Relaxed point defects in As2O5 (P212121)

Each is one defect in a periodic cell, named by the atoms that it adds and removes. Nearby atoms may have rearranged, and its site needn't be the most stable one. Unless it was free, the lattice is the bulk crystal's, which may come from another functional.

O in place of one As atom (As23O61, charge +3), loosely relaxed in r2SCAN:
84
Lattice="0 8.499 4.6417 -8.687 0 4.6417 0 -8.499 9.2834" pbc="T T T"
O -0.005 3.229 2.729
O -2.326 2.154 3.251
As -1.251 3.468 4.025
O -4.105 -0.213 4.136
O -0.042 7.417 4.129
O -0.272 -1.162 4.233
O -5.049 2.407 4.287
O -5.842 1.1 4.629
O -0.072 -3.978 4.803
O -0.521 1.995 4.861
As -0.307 6.177 5.281
As -0.422 -2.424 5.384
O -2.368 3.595 5.41
O -2.099 -2.185 5.594
O -1.955 6.338 5.663
As -3.094 -3.552 6.24
O -6.573 2.203 6.23
As -8.237 1.968 6.342
As -3.053 4.952 6.305
O -3.922 0.668 6.517
O -7.878 -2.104 6.585
O -4.655 -0.397 6.663
O -8.557 0.3 6.759
O -0.014 0.275 6.808
O -4.348 3.725 6.958
O -3.993 6.267 7.079
O -0.051 -5.356 7.347
O -3.8 -1.713 7.381
O -0.007 3.17 7.385
O -1.98 -3.648 7.65
As -3.999 2.234 7.666
O -1.983 4.799 7.744
As -7.633 -0.805 7.825
O -2.322 2.076 7.895
O -6.412 -2.041 8.41
O -6.361 6.649 8.533
O -6.843 0.544 8.583
As -1.311 3.409 8.646
As -4.607 6.719 8.584
As -1.309 -5.066 8.664
As -4.77 -1.818 8.832
O -0.092 -1.086 8.836
O -5.049 2.214 8.978
O -0.015 -3.957 9.307
O -4.38 -0.242 9.32
O -8.645 4.585 9.437
O -0.604 1.96 9.532
O -0.49 -6.497 9.558
O -4.353 -3.197 9.663
As -0.379 -2.397 9.847
O -4.443 5.49 9.786
O -2.435 -4.836 10.045
As -5.664 0.821 10.027
O -2.546 3.573 9.964
O -2.014 -2.159 10.226
O -6.688 -6.423 10.719
O -6.707 2.089 10.747
O -6.241 -0.594 10.94
As -3.042 -3.451 11.023
As -8.393 1.886 10.976
O -4.285 -7.399 11.086
O -4.329 1.171 11.202
O -8.085 -2.278 11.341
O -4.333 -4.556 11.702
O -4.402 4.012 11.721
O -3.823 -1.997 11.822
As -3.964 -6.159 12.159
As -7.43 -0.798 12.267
As -4.057 2.42 12.289
O -1.906 -3.633 12.396
O -2.387 2.175 12.569
O -6.811 -7.548 13.139
O -6.391 -2.081 13.082
O -6.874 0.588 13.248
As -4.693 -1.92 13.279
O -5.029 2.312 13.652
O -4.396 -0.31 13.777
O -4.257 -3.264 14.205
As -5.651 0.813 14.525
O -6.183 -0.557 15.616
As -8.368 1.882 15.578
O -8.052 -2.391 15.872
O -8.663 0.267 16.102
As -7.486 -0.974 16.723

O in place of one As atom (As23O61, charge -1, atomic moments summing to 1.7 μB), loosely relaxed in r2SCAN:
84
Lattice="0 8.499 4.6417 -8.687 0 4.6417 0 -8.499 9.2834" pbc="T T T"
O -0.022 0.2 2.139
O -2.361 2.166 3.235
O -0.09 -1.239 4.101
As -1.326 3.438 4.056
O -0.003 7.334 4.145
O -4.955 2.286 4.422
O -4.334 -0.215 4.585
O -0.033 4.494 4.812
O -0.044 -4.057 4.872
O -0.704 1.993 5.016
As -0.322 -2.428 5.267
As -5.673 0.823 5.309
O -2.593 3.733 5.275
As -0.321 6.115 5.262
O -1.985 6.359 5.53
O -1.988 -2.175 5.558
O -6.764 2.082 6.041
O -6.227 -0.605 6.244
As -3.037 -3.456 6.334
As -8.417 1.83 6.366
As -3.017 5.071 6.394
O -4.381 1.03 6.736
O -3.615 -2.004 7.345
O -4.311 4.283 7.277
O -3.557 6.629 7.375
O -8.645 3.042 7.508
O -1.774 -3.731 7.6
As -7.413 -0.874 7.557
O -4.271 2.131 7.575
O -1.69 4.841 7.591
O -2.106 2.167 7.687
O -6.272 6.438 8.337
O -6.33 -2.131 8.361
O -6.938 0.482 8.59
As -1.335 3.41 8.631
As -1.307 -5.079 8.682
As -4.662 -1.897 8.658
O -5.187 2.248 8.664
As -4.611 6.675 8.691
O -0.044 -1.181 8.753
O -4.363 -0.284 9.108
O -0.034 -4.013 9.482
O -0.741 -6.545 9.659
O -0.707 1.961 9.676
O -4.428 -3.082 9.835
As -5.651 0.797 9.807
O -2.563 -4.804 9.943
As -0.308 -2.38 9.906
O -2.587 3.685 9.904
O -4.438 5.477 9.862
O -1.985 -2.168 10.172
O -6.679 2.099 10.58
O -6.697 -6.393 10.679
O -6.112 -0.534 10.922
As -3.035 -3.432 11
O -4.254 1.26 10.959
As -8.343 1.89 10.98
O -4.315 -7.299 11.124
O -7.984 -2.27 11.243
O -8 6.17 11.258
O -8.625 0.249 11.389
O -4.313 -4.486 11.824
O -4.311 4.012 11.797
O -3.63 -1.955 11.943
O -8.583 -5.469 12.194
As -7.363 -0.801 12.186
As -4.024 2.378 12.191
O -8.475 3.068 12.172
As -4.039 -6.109 12.286
O -1.782 -3.694 12.252
O -2.357 2.15 12.502
O -6.309 -2.06 12.983
O -6.804 -7.918 13.208
O -6.876 0.583 13.221
As -4.64 -1.828 13.294
O -5.019 2.285 13.558
O -4.361 -0.187 13.706
O -4.413 -2.973 14.48
As -5.653 0.84 14.516
O -6.149 -0.555 15.517
As -8.367 1.869 15.632
O -7.996 -2.27 15.907
O -8.631 0.239 16.084
As -7.34 -0.807 16.846

O in place of one As atom (As23O61, charge -3), loosely relaxed in r2SCAN:
84
Lattice="0 8.499 4.6417 -8.687 0 4.6417 0 -8.499 9.2834" pbc="T T T"
O -0.078 0.117 2.097
O -0.004 2.97 2.869
O -2.409 2.163 3.27
O -0.125 -1.312 4.068
As -1.366 3.415 4.105
O -4.98 2.24 4.423
O -4.401 -0.359 4.477
O -0.017 4.459 4.776
O -0.033 -4.052 4.998
O -0.736 2.014 5.039
As -0.27 6.078 5.223
As -0.318 -2.415 5.31
As -5.631 0.675 5.284
O -2.638 3.838 5.325
O -1.923 6.374 5.433
O -1.971 -2.144 5.616
O -6.809 1.975 5.985
O -6.306 -0.713 6.192
As -3.027 -3.463 6.307
As -8.44 1.76 6.374
As -2.969 5.237 6.476
O -4.46 0.897 6.732
O -3.252 6.899 7.344
O -1.726 -3.811 7.543
O -3.522 -2.042 7.48
As -7.438 -0.934 7.532
O -1.664 2.168 7.454
O -4.361 2.034 7.595
O -4.253 4.739 7.571
O -1.571 4.876 7.565
O -6.225 6.37 8.255
O -6.331 -2.167 8.359
O -5.406 2.219 8.55
As -4.491 6.427 8.465
O -7.055 0.42 8.562
As -1.187 3.438 8.58
As -1.343 -5.129 8.694
As -4.675 -1.856 8.685
O -8.62 7.285 8.749
O -0.065 -1.224 8.757
O -4.47 -0.241 9.128
O -0.073 -4.058 9.494
O -0.84 -6.578 9.712
O -0.731 1.962 9.72
As -5.831 0.882 9.797
O -2.565 3.717 9.786
O -2.642 -4.783 9.897
O -4.475 -3.015 9.917
As -0.316 -2.417 9.91
O -4.419 5.603 9.979
O -1.988 -2.182 10.196
O -6.907 2.047 10.613
O -6.715 -6.394 10.699
O -6.137 -0.498 10.947
O -4.338 1.344 10.905
As -3.062 -3.436 11.015
O -4.312 -7.245 11.07
As -8.649 1.948 11.222
O -7.951 -2.258 11.257
O -8.01 6.092 11.257
O -8.684 0.212 11.424
O -4.291 4.029 11.801
O -4.337 -4.478 11.857
O -3.586 -1.953 12.005
O -1.78 -3.742 12.226
As -7.387 -0.767 12.184
As -4.07 2.387 12.173
As -4.078 -6.115 12.304
O -8.581 -5.576 12.27
O -8.211 3.204 12.329
O -2.408 2.116 12.503
O -6.303 -2.033 12.988
O -6.797 -7.96 13.163
As -4.643 -1.79 13.313
O -6.937 0.587 13.271
O -5.08 2.317 13.534
O -4.377 -0.126 13.647
As -5.665 0.867 14.505
O -4.415 -2.856 14.57
O -6.098 -0.563 15.483
As -8.377 1.816 15.657
O -7.953 -2.32 15.867
O -8.594 0.166 16.038
As -7.264 -0.863 16.824

O in place of one As atom (As23O61, charge -5), loosely relaxed in r2SCAN:
84
Lattice="0 8.499 4.6417 -8.687 0 4.6417 0 -8.499 9.2834" pbc="T T T"
O -0.333 3.003 2.75
O -2.548 2.111 3.415
O -0.183 -1.207 3.938
As -1.427 3.397 4.049
O -0.106 7.194 4.02
O -3.894 -0.003 4.169
O -6.143 1.17 4.666
O -0.051 4.442 4.804
O -0.672 1.956 4.992
As -0.246 -2.377 5.179
As -0.278 6.068 5.259
O -2.491 3.661 5.476
O -1.859 -2.102 5.635
O -1.922 6.322 5.652
O -4.118 1.217 6.322
As -2.982 -3.332 6.403
As -8.01 2.064 6.369
As -3.036 5.05 6.461
O -8.184 0.313 6.613
O -6.585 2.796 6.637
O -5.675 -0.902 7.003
O -3.756 6.491 7.219
O -4.267 4.017 7.265
O -3.491 -1.956 7.422
As -4.06 2.303 7.501
O -1.807 -3.69 7.707
As -7.284 -0.861 7.672
O -1.78 4.829 7.737
O -2.372 2.187 8.002
As -4.844 -1.816 8.483
O -0.126 -1.429 8.511
O -6.257 6.844 8.572
As -1.166 -5 8.744
As -4.509 6.991 8.69
O -6.54 -2.219 8.751
As -1.321 3.393 8.759
O -6.969 0.476 8.86
O -5.015 2.222 8.938
O -4.375 -0.33 9.243
O -8.684 -4.018 9.455
O -0.021 -3.896 9.526
O -0.41 -6.432 9.646
O -4.377 -3.082 9.656
O -0.689 1.973 9.75
O -4.288 5.68 9.793
As -5.585 0.813 9.937
O -2.485 -4.878 10.007
As -0.265 -2.215 10.05
O -2.528 3.768 10.037
O -1.978 -2.232 10.268
O -6.662 2.105 10.757
As -3.121 -3.49 10.931
O -0.111 -0.556 10.857
O -4.282 -7.266 10.952
As -8.346 1.857 10.977
O -7.826 -2.248 11.078
O -6.028 -0.472 11.129
O -4.153 1.246 11.053
O -7.844 6.233 11.149
O -8.633 0.219 11.365
O -4.407 -4.597 11.736
O -4.304 4.049 11.752
O -3.787 -2.016 11.867
O -8.606 -5.288 12.064
As -7.396 -0.857 12.209
As -3.932 2.44 12.219
O -8.627 3.024 12.152
As -4.211 -6.238 12.319
O -2.025 -3.697 12.408
O -2.288 2.167 12.6
O -6.359 -2.128 13.057
As -4.681 -1.905 13.288
O -6.999 0.493 13.311
O -5.671 -6.176 13.4
O -5.079 2.258 13.445
O -4.402 -0.258 13.67
O -4.328 -3.137 14.374
As -5.686 0.833 14.489
O -6.739 2.131 15.168
O -6.086 -0.564 15.536
As -8.342 1.772 15.796
O -7.698 -2.596 15.901
As -7.453 -0.962 16.656
O -7.656 0.775 17.153

O in place of one As atom (As23O61, charge -7), loosely relaxed in r2SCAN:
84
Lattice="0 8.499 4.6417 -8.687 0 4.6417 0 -8.499 9.2834" pbc="T T T"
O -0.603 2.671 2.611
O -2.694 1.964 3.69
O -0.429 -0.942 3.855
As -1.417 3.27 4.007
O -4.276 0.074 4.219
O -5.672 2.492 4.479
O -0.027 4.469 4.619
As -0.063 -2.263 4.984
O -0.591 1.964 5.02
As -0.3 6.07 5.14
O -6.346 1.435 5.227
O -1.757 -2.148 5.505
O -2.427 3.683 5.484
O -1.957 6.324 5.523
As -7.821 2.121 6.29
As -2.824 -3.277 6.371
O -4.077 1.223 6.408
O -8.148 0.389 6.533
As -2.973 5.076 6.453
O -5.869 -0.97 6.968
O -6.796 3.178 7.042
O -4.19 4.057 7.312
O -3.638 6.583 7.262
O -3.317 -1.906 7.36
As -3.963 2.343 7.552
O -1.729 -3.739 7.729
As -7.443 -0.785 7.661
O -1.7 4.868 7.698
O -2.263 2.245 7.962
As -4.832 -2.006 8.327
O -6.309 6.741 8.401
As -4.59 6.967 8.647
As -1.145 -5.146 8.693
O -0.037 -1.215 8.725
O -6.958 0.56 8.805
As -1.221 3.438 8.77
O -7.134 -2.138 8.857
O -4.888 2.213 8.992
O -4.393 -0.407 9.123
O -0.28 -6.452 9.548
O -8.671 -4.005 9.496
O -0.646 1.993 9.696
O -4.321 -3.218 9.803
O -4.301 5.742 9.79
As -0.328 -2.416 9.873
As -5.537 0.723 9.856
O -2.398 -4.984 9.981
O -2.507 3.784 9.994
O -1.937 -2.284 10.29
O -6.575 2.066 10.751
As -3.163 -3.69 10.991
O -6.052 -0.599 10.982
O -0.202 -0.008 11.017
As -8.254 1.878 10.996
O -4.418 -7.363 11.125
O -4.166 1.125 11.094
O -7.995 6.237 11.107
O -8.057 -2.227 11.23
O -8.602 0.252 11.393
O -4.222 4.029 11.726
O -4.432 -4.802 11.915
O -8.638 -5.421 11.962
O -3.702 -2.07 11.978
O -8.524 3.083 12.134
As -7.35 -0.874 12.156
As -3.909 2.409 12.164
O -7.268 -7.647 12.435
O -2.031 -3.82 12.386
O -2.264 2.09 12.53
As -4.361 -6.43 12.588
O -6.322 -2.154 13.012
O -6.831 0.529 13.131
As -4.651 -1.923 13.331
O -0.115 -1.18 13.282
O -4.913 2.243 13.517
O -4.343 -0.278 13.736
O -8.586 -3.992 14.038
O -4.383 -3.121 14.491
As -5.651 0.817 14.463
O -6.765 2.118 15.007
O -6.233 -0.653 15.326
As -8.29 1.657 15.72
O -7.941 -2.398 15.855
As -7.493 -0.818 16.627

O in place of one As atom (As23O61, charge +2, atomic moments summing to 0.9 μB), loosely relaxed in r2SCAN:
84
Lattice="0 8.499 4.6417 -8.687 0 4.6417 0 -8.499 9.2834" pbc="T T T"
O -0.046 3.243 2.726
O -2.357 2.163 3.271
As -1.254 3.476 4.017
O -3.719 -0.337 4.123
O -5.171 2.282 4.18
O -0.032 7.444 4.177
O -0.271 -1.16 4.252
O -5.731 0.971 4.412
O -0.078 -3.983 4.774
O -0.526 1.99 4.855
As -0.323 6.193 5.292
As -0.406 -2.439 5.386
O -2.353 3.591 5.422
O -2.071 -2.196 5.636
O -1.97 6.336 5.707
As -3.087 -3.55 6.266
O -6.552 2.171 6.272
As -3.087 4.936 6.298
As -8.178 1.994 6.35
O -3.988 0.663 6.465
O -7.906 -2.105 6.612
O -4.707 -0.405 6.622
O -8.582 0.325 6.788
O -0.023 0.262 6.809
O -4.389 3.675 6.875
O -4.144 6.152 7.03
O -0.054 -5.321 7.349
O -3.819 -1.73 7.361
O -0.068 3.161 7.37
As -4.063 2.213 7.634
O -1.987 -3.641 7.692
As -7.652 -0.781 7.823
O -2.068 4.773 7.78
O -2.388 2.058 7.916
O -6.418 -2.027 8.413
O -6.853 0.551 8.608
As -4.502 6.735 8.588
O -6.264 6.775 8.603
As -1.286 -5.052 8.704
As -1.352 3.386 8.657
As -4.774 -1.806 8.821
O -0.073 -1.097 8.85
O -5.06 2.228 8.99
O -4.385 -0.224 9.295
O -8.658 4.601 9.444
O -0.611 1.96 9.533
O -0.493 -6.462 9.588
O -4.33 -3.178 9.649
O -4.396 5.455 9.763
As -0.318 -2.364 9.938
As -5.673 0.83 10.028
O -2.518 3.557 10.024
O -2.428 -4.818 10.074
O -1.977 -2.149 10.26
O -6.705 -6.403 10.676
O -6.725 2.094 10.76
O -6.24 -0.593 10.936
As -3.034 -3.43 11.031
As -8.413 1.875 10.974
O -4.279 -7.412 11.064
O -4.327 1.175 11.202
O -8.063 -2.291 11.338
O -4.349 -4.55 11.689
O -4.401 4.005 11.733
O -3.84 -1.983 11.798
As -3.975 -6.155 12.122
As -7.428 -0.804 12.273
As -4.039 2.417 12.295
O -1.934 -3.611 12.426
O -2.376 2.18 12.6
O -6.928 -7.596 13.06
O -6.384 -2.085 13.076
O -6.861 0.599 13.211
As -4.69 -1.917 13.27
O -5.024 2.308 13.649
O -4.388 -0.306 13.751
O -8.682 -3.926 14
O -4.225 -3.289 14.137
As -5.66 0.809 14.514
O -6.202 -0.555 15.548
As -8.378 1.898 15.592
O -8.006 -2.306 15.964
O -8.684 0.285 16.094
As -7.409 -0.832 16.821

O in place of one As atom (As23O61, charge -2, atomic moments summing to 0.9 μB), loosely relaxed in r2SCAN:
84
Lattice="0 8.499 4.6417 -8.687 0 4.6417 0 -8.499 9.2834" pbc="T T T"
O -0.059 0.139 2.155
O -2.394 2.154 3.277
As -1.354 3.423 4.111
O -4.95 2.21 4.448
O -4.398 -0.33 4.483
O -0.001 4.468 4.789
O -0.712 2.01 5.031
As -5.695 0.67 5.172
As -0.252 6.088 5.239
As -0.288 -2.411 5.316
O -2.623 3.841 5.33
O -1.907 6.388 5.432
O -1.946 -2.141 5.59
O -6.856 1.973 5.87
O -6.311 -0.684 6.138
As -3.009 -3.453 6.3
As -8.467 1.77 6.36
As -2.946 5.255 6.471
O -0.013 0.192 6.798
O -4.596 1.01 6.804
O -4.814 2.25 7.376
O -3.239 6.915 7.351
O -1.733 -3.819 7.543
O -3.49 -2.017 7.481
As -7.396 -0.899 7.535
O -1.692 2.186 7.454
O -8.663 2.976 7.512
O -4.22 4.747 7.578
O -1.549 4.894 7.561
O -6.207 6.376 8.242
O -6.282 -2.129 8.319
O -6.864 0.524 8.46
As -4.477 6.43 8.459
As -1.178 3.451 8.577
As -1.367 -5.146 8.691
As -4.632 -1.866 8.7
O -4.985 2.257 8.733
O -8.673 -1.209 8.823
O -0.076 -1.227 8.8
O -8.586 7.293 8.767
O -4.428 -0.254 9.191
O -0.092 -4.086 9.495
O -8.685 -4.037 9.604
O -0.893 -6.602 9.725
O -0.741 1.969 9.707
O -2.552 3.732 9.78
O -2.663 -4.799 9.897
O -4.485 -3.044 9.914
As -0.338 -2.45 9.921
As -5.822 0.79 9.887
O -4.403 5.639 9.986
O -2.006 -2.203 10.201
O -6.878 2.001 10.611
O -6.742 -6.418 10.689
O -6.193 -0.592 10.929
O -4.379 1.313 10.949
As -3.075 -3.456 11.025
O -4.333 -7.269 11.083
As -8.675 1.922 11.232
O -7.994 -2.301 11.325
O -8.018 6.131 11.296
O -4.303 4.035 11.774
O -4.342 -4.501 11.877
O -3.606 -1.973 12.005
O -1.776 -3.753 12.224
As -7.419 -0.811 12.223
As -4.098 2.404 12.191
As -4.062 -6.137 12.301
O -8.61 -5.62 12.279
O -8.209 3.182 12.31
O -2.44 2.109 12.495
O -6.31 -2.056 13.013
O -6.8 -7.959 13.064
O -6.933 0.578 13.236
As -4.649 -1.794 13.323
O -5.106 2.326 13.547
O -4.388 -0.124 13.635
As -5.684 0.856 14.497
O -4.398 -2.851 14.584
O -6.119 -0.594 15.443
As -8.403 1.787 15.652
O -7.969 -2.366 15.879
O -8.619 0.129 16.007
As -7.281 -0.899 16.779

O in place of one As atom (As23O61, charge -4, atomic moments summing to 0.9 μB), loosely relaxed in r2SCAN:
84
Lattice="0 8.499 4.6417 -8.687 0 4.6417 0 -8.499 9.2834" pbc="T T T"
O -0.126 3.066 2.85
O -2.483 2.191 3.296
O -0.208 -1.212 4.006
As -1.371 3.457 4.031
O -0.124 7.264 4.055
O -5.232 2.412 4.175
O -3.552 -0.336 4.376
O -5.519 1.124 4.456
O -0.053 4.511 4.805
O -0.705 1.971 4.999
As -0.276 -2.403 5.217
As -0.32 6.125 5.286
O -2.467 3.659 5.434
O -1.893 -2.181 5.654
O -1.962 6.337 5.701
O -6.664 2.601 6.198
As -8.148 1.987 6.328
As -3.026 -3.392 6.398
O -4.08 1.07 6.408
As -3.062 4.998 6.457
O -8.314 0.259 6.632
O -5.749 -0.908 6.969
O -4.3 3.899 7.15
O -3.971 6.36 7.134
O -3.545 -1.97 7.347
O -0.038 -5.44 7.457
As -4.017 2.228 7.519
O -1.843 -3.715 7.749
As -7.346 -0.876 7.687
O -1.859 4.792 7.782
O -2.346 2.14 8.041
As -4.873 -1.758 8.421
O -6.244 6.905 8.606
As -1.282 -5.097 8.731
O -0.066 -1.312 8.661
As -4.461 6.858 8.721
O -6.553 -2.186 8.777
O -7.015 0.516 8.8
As -1.306 3.351 8.813
O -5.054 2.245 8.912
O -4.405 -0.274 9.183
O -8.679 -4.032 9.473
O 0.001 -4.021 9.488
O -4.325 -2.963 9.625
O -0.679 -6.508 9.73
O -0.632 1.971 9.773
O -4.326 5.476 9.754
As -0.243 -2.398 9.94
As -5.64 0.837 9.889
O -2.514 -4.792 10.03
O -2.51 3.681 10.108
O -1.89 -2.12 10.267
O -6.707 2.104 10.739
As -3.101 -3.336 10.891
O -4.289 -7.303 11.013
O -6.075 -0.497 11.036
O -0.08 -0.066 11.02
As -8.39 1.862 10.987
O -4.243 1.229 11.064
O -7.919 -2.266 11.178
O -7.902 6.222 11.198
O -8.656 0.217 11.396
O -4.421 -4.428 11.623
O -4.353 4.037 11.789
O -3.73 -1.896 11.855
As -4.08 -6.032 12.091
As -7.37 -0.832 12.188
As -4.03 2.421 12.22
O -8.649 3.036 12.162
O -1.988 -3.652 12.357
O -2.402 2.129 12.63
O -7.491 -7.624 12.712
O -6.329 -2.103 13.023
As -4.649 -1.884 13.278
O -6.945 0.532 13.25
O -5.088 2.278 13.527
O -4.392 -0.247 13.713
O -4.286 -3.193 14.256
As -5.7 0.825 14.496
O -6.756 2.086 15.228
O -6.14 -0.557 15.52
As -8.337 1.642 15.843
O -7.84 -2.391 15.902
As -7.438 -0.791 16.771

As in place of one O atom (As25O59, charge +1), loosely relaxed in r2SCAN:
84
Lattice="0 8.499 4.6417 -8.687 0 4.6417 0 -8.499 9.2834" pbc="T T T"
O -0.062 3.169 2.742
O -2.446 2.195 3.343
O -6.787 0.417 3.862
As -1.268 3.474 3.984
O -0.071 7.366 4.17
O -0.064 -0.998 4.293
O -5.054 2.659 4.329
O -4.36 -0.495 4.539
O -0.015 4.565 4.795
O -0.624 2.019 4.929
As -0.373 -2.311 5.317
As -0.325 6.159 5.292
As -5.706 0.465 5.387
O -2.419 3.694 5.433
As -5.673 3.917 5.407
O -2.05 -2.199 5.597
O -2.026 6.37 5.562
As -8.108 2.001 6.25
O -6.265 -0.964 6.276
As -3.065 -3.526 6.382
As -2.894 5.076 6.386
O -3.991 0.791 6.651
O -8.573 0.353 6.777
O -4.468 3.67 6.845
O -0.032 0.375 6.889
O -3.926 6.329 7.13
O -3.864 -2.071 7.177
O -0.003 -5.382 7.392
As -7.468 -0.813 7.608
As -3.912 2.086 7.642
O -1.943 -3.707 7.769
O -1.987 4.857 7.838
O -2.25 2.256 7.868
O -6.384 6.268 8.318
O -6.443 -2.104 8.49
O -6.705 0.596 8.458
As -4.748 -1.917 8.617
As -1.304 -5.124 8.701
As -1.222 3.466 8.737
As -4.723 6.438 8.652
O 0 -1.033 8.898
O -4.836 2.217 9.055
O -4.357 -0.359 9.202
O -8.666 -3.889 9.428
O -0.514 1.987 9.52
O -0.625 -6.51 9.606
O -4.325 5.139 9.636
O -4.339 -3.16 9.672
As -0.335 -2.362 9.877
As -5.651 0.769 9.906
O -2.438 -4.841 10.078
O -2.363 3.602 10.109
O -1.995 -2.137 10.168
O -6.698 2.096 10.645
O -6.714 -6.459 10.727
O -6.329 -0.597 10.83
As -3.038 -3.407 10.935
As -8.371 1.954 10.972
O -4.39 1.016 11.247
O -4.434 -7.398 11.342
O -8.184 -2.215 11.401
O -0.05 0.224 11.425
O -8.303 6.234 11.459
O -4.396 -4.435 11.643
O -4.372 3.875 11.739
O -3.728 -1.91 11.831
O -8.646 3.248 12.032
As -4.04 -5.999 12.181
As -7.45 -0.746 12.217
As -4.036 2.299 12.284
O -1.982 -3.62 12.387
O -2.367 2.105 12.549
O -6.348 -2.083 12.97
O -6.722 0.595 13.148
As -4.689 -1.811 13.194
O -4.889 2.218 13.753
O -4.299 -0.322 13.894
O -8.678 -3.948 14.009
O -4.38 -3.212 14.232
As -5.664 0.78 14.588
O -6.262 -0.662 15.443
As -8.389 1.829 15.636
O -8.096 -2.33 15.939
As -7.425 -0.873 16.82

As in place of one O atom (As25O59, charge +3), loosely relaxed in r2SCAN:
84
Lattice="0 8.499 4.6417 -8.687 0 4.6417 0 -8.499 9.2834" pbc="T T T"
O -2.253 2.163 3.171
As -1.287 3.51 3.993
O -0.11 -1.032 4.142
O -4.76 -0.417 4.282
O -4.921 2.143 4.3
O -7.157 0.867 4.51
O -0.025 4.666 4.687
O -0.451 2.1 4.801
As -0.339 -2.283 5.244
O -2.473 3.663 5.311
As -0.423 6.216 5.308
As -5.552 0.806 5.406
O -2.014 -2.103 5.532
O -2.111 6.339 5.517
As -8.151 1.9 6.175
As -2.984 -3.405 6.339
O -6.431 2.152 6.325
As -3.082 5.019 6.307
O -6.104 -0.559 6.411
O -4.073 1.038 6.431
As -6.97 4.793 6.822
O -8.607 0.418 6.863
O -4.304 3.873 7.07
O -3.879 6.451 7.186
O -3.735 -1.991 7.255
O -8.445 3.306 7.271
As -7.4 -0.739 7.645
As -3.901 2.281 7.591
O -1.905 4.894 7.648
O -1.797 -3.608 7.664
O -2.229 2.191 7.857
O -6.378 5.752 8.272
O -6.411 -2.068 8.431
As -1.262 -5.026 8.614
As -4.714 -1.915 8.632
As -1.234 3.542 8.608
As -4.776 6.401 8.609
O -6.852 0.593 8.705
O -0.133 -1.02 8.783
O -4.882 2.212 8.959
O -4.362 -0.324 9.147
O -8.658 -3.859 9.353
O -0.001 -3.928 9.357
O -0.416 2.096 9.427
O -0.621 -6.423 9.596
O -4.457 -3.168 9.739
As -0.466 -2.337 9.759
O -4.35 5.293 9.765
O -2.498 -4.814 9.91
As -5.582 0.787 9.924
O -2.372 3.698 10.002
O -2.087 -2.133 10.166
O -6.566 2.116 10.752
O -6.573 -6.599 10.855
As -3.107 -3.492 10.93
As -8.269 2 10.908
O -6.113 -0.536 11.037
O -4.263 -7.453 11.086
O -4.201 1.086 11.13
O -8.08 -2.178 11.285
O -8.079 6.335 11.266
O -8.618 0.41 11.45
O -0.116 0.496 11.544
O -4.335 -4.612 11.719
O -4.253 4.001 11.729
O -3.778 -2.03 11.885
O -8.636 3.293 11.922
O -8.556 -5.268 12.017
As -3.894 2.403 12.111
As -3.944 -6.195 12.215
O -1.858 -3.665 12.233
As -7.424 -0.751 12.207
O -2.247 2.173 12.455
O -6.45 -2.053 13.105
As -4.748 -1.947 13.249
O -0.258 -1.044 13.446
O -6.877 0.534 13.432
O -4.89 2.359 13.518
O -4.408 -0.366 13.859
O -4.486 -3.193 14.367
As -5.477 0.984 14.371
As -8.319 2.003 15.541
O -8.112 -2.325 15.805
As -7.561 -0.377 17.168

As in place of one O atom (As25O59, charge +5), loosely relaxed in r2SCAN:
84
Lattice="0 8.499 4.6417 -8.687 0 4.6417 0 -8.499 9.2834" pbc="T T T"
O -2.303 2.125 3.155
As -1.247 3.419 3.937
O -0.067 -1.063 4.133
O -4.945 2.224 4.29
O -4.404 -0.304 4.382
O -0.079 4.577 4.802
O -0.539 2.019 4.856
As -0.327 -2.304 5.241
As -5.592 0.823 5.256
O -2.477 3.562 5.295
As -0.444 6.126 5.376
O -2.003 -2.116 5.521
O -2.161 6.327 5.667
O -6.607 2.116 6.048
O -6.184 -0.562 6.212
As -8.31 1.923 6.308
As -2.905 4.861 6.306
As -2.971 -3.37 6.387
O -4.195 1.031 6.438
As -5.771 4.915 6.435
O -8.616 0.317 6.763
O -4.343 3.78 6.934
O -3.721 -1.924 7.22
O -4.561 6.152 7.175
O -8.568 3.21 7.372
O -0.044 3.233 7.354
As -7.379 -0.758 7.614
O -1.776 -3.566 7.715
As -3.974 2.141 7.664
O -1.995 4.857 7.752
O -2.312 2.187 7.888
O -6.335 -2.046 8.372
As -4.651 -1.853 8.637
O -6.82 0.611 8.609
O -6.654 6.427 8.577
As -1.191 -4.975 8.65
O -0.179 -1.039 8.717
As -1.252 3.463 8.735
As -4.955 6.61 8.87
O -4.99 2.295 8.984
O -4.361 -0.237 9.133
O -8.685 -3.903 9.378
O -0.483 -6.444 9.51
O -0.521 2.02 9.558
O -4.323 -3.097 9.73
O -4.36 5.315 9.703
As -0.342 -2.25 9.866
O -2.38 -4.813 9.987
As -5.637 0.812 9.952
O -2.43 3.692 10.057
O -1.959 -2.087 10.32
O -6.585 -6.449 10.74
O -6.643 2.112 10.766
As -8.342 1.97 10.943
As -3.011 -3.472 10.955
O -6.123 -0.529 11.047
O -4.35 -7.46 11.1
O -4.229 1.143 11.123
O -8.041 -2.206 11.255
O -8.062 6.281 11.285
O -8.663 0.368 11.436
O -0.012 0.363 11.457
O -4.31 -4.572 11.685
O -4.25 4.058 11.759
O -3.708 -2.009 11.937
O -8.522 -5.251 12.043
As -3.853 2.448 12.103
As -3.979 -6.171 12.172
As -7.483 -0.759 12.195
O -1.875 -3.669 12.344
O -2.214 2.224 12.475
O -6.84 -7.924 13.137
O -6.483 -2.078 13.089
As -4.804 -1.875 13.166
O -6.901 0.523 13.429
O -0.442 -1.119 13.472
O -4.846 2.378 13.513
O -4.445 -0.389 13.918
O -8.605 -3.855 14.122
O -4.555 -3.242 14.323
As -5.513 1.038 14.339
As -8.287 1.971 15.615
O -7.813 -1.948 15.776
As -7.762 -0.735 17.139
